Relaxed surfaces of HfTi2C3 (P-3m1)

Miller indices refer to the conventional cell with roughly a = 3.1 Å, c = 7.7 Å. A slab's termination, or an adsorbate's site, needn't be the most stable one. Unless it was free, the lattice is the bulk crystal's, which may come from another functional.

A (01-12) slab (15 C, 5 Hf and 10 Ti atoms), relaxed in r2SCAN:
30
Lattice="3.1445 0 0 0 9.4032 0 0 0 23.9801" pbc="T T F"
C 1.572 1.653 7.476
Hf 0 9.386 7.539
Ti 0 3.208 7.65
C 1.572 4.729 7.602
C 1.572 7.753 7.551
Ti 0 6.252 7.712
C 0 3.214 9.724
Hf 1.572 1.565 9.764
Ti 1.572 4.756 9.789
C 0 6.292 9.787
Ti 1.572 7.824 9.808
C 0 9.342 9.764
C 1.572 1.514 12.024
Hf 0 3.155 11.99
C 1.572 4.795 11.956
Ti 0 6.329 11.979
C 1.572 7.856 11.99
Ti 0 9.383 12.001
C 0 0.017 14.193
Ti 1.572 1.553 14.191
Hf 1.572 4.744 14.216
C 0 6.371 14.216
Ti 1.572 7.889 14.172
C 0 3.095 14.256
Ti 0 0.057 16.269
Ti 0 3.102 16.33
C 1.572 1.58 16.378
Hf 0 6.326 16.441
C 1.572 7.959 16.429
C 1.572 4.656 16.504
